Relaxed crystal structures

Co6BeP4 (P-6m2), relaxed in r2SCAN:
{"group": "P-6m2", "cell": {"a": 6.536, "c": 3.299}, "sites": [["Be", "1b", 0, 0, 0.5], ["Co", "3j", 0.5356, 0.4644, 0], ["Co", "3k", 0.1979, 0.8021, 0.5], ["P", "1c", "1/3", "2/3", 0], ["P", "3k", 0.8139, 0.1861, 0.5]]}

MgRh6As4 (P-6m2), relaxed in r2SCAN:
{"group": "P-6m2", "cell": {"a": 7.468, "c": 3.589}, "sites": [["Mg", "1b", 0, 0, 0.5], ["Rh", "3j", 0.5366, 0.4634, 0], ["Rh", "3k", 0.2, 0.8, 0.5], ["As", "1c", "1/3", "2/3", 0], ["As", "3k", 0.8062, 0.1938, 0.5]]}

BaRh6P4 (I4/mmm), relaxed in r2SCAN:
{"group": "I4/mmm", "cell": {"a": 3.916, "c": 23.702}, "sites": [["Ba", "2a", 0, 0, 0], ["Rh", "4d", 0, 0.5, 0.25], ["Rh", "8g", 0, 0.5, 0.1325], ["P", "4e", 0, 0, 0.4191], ["P", "4e", 0, 0, 0.1928]]}
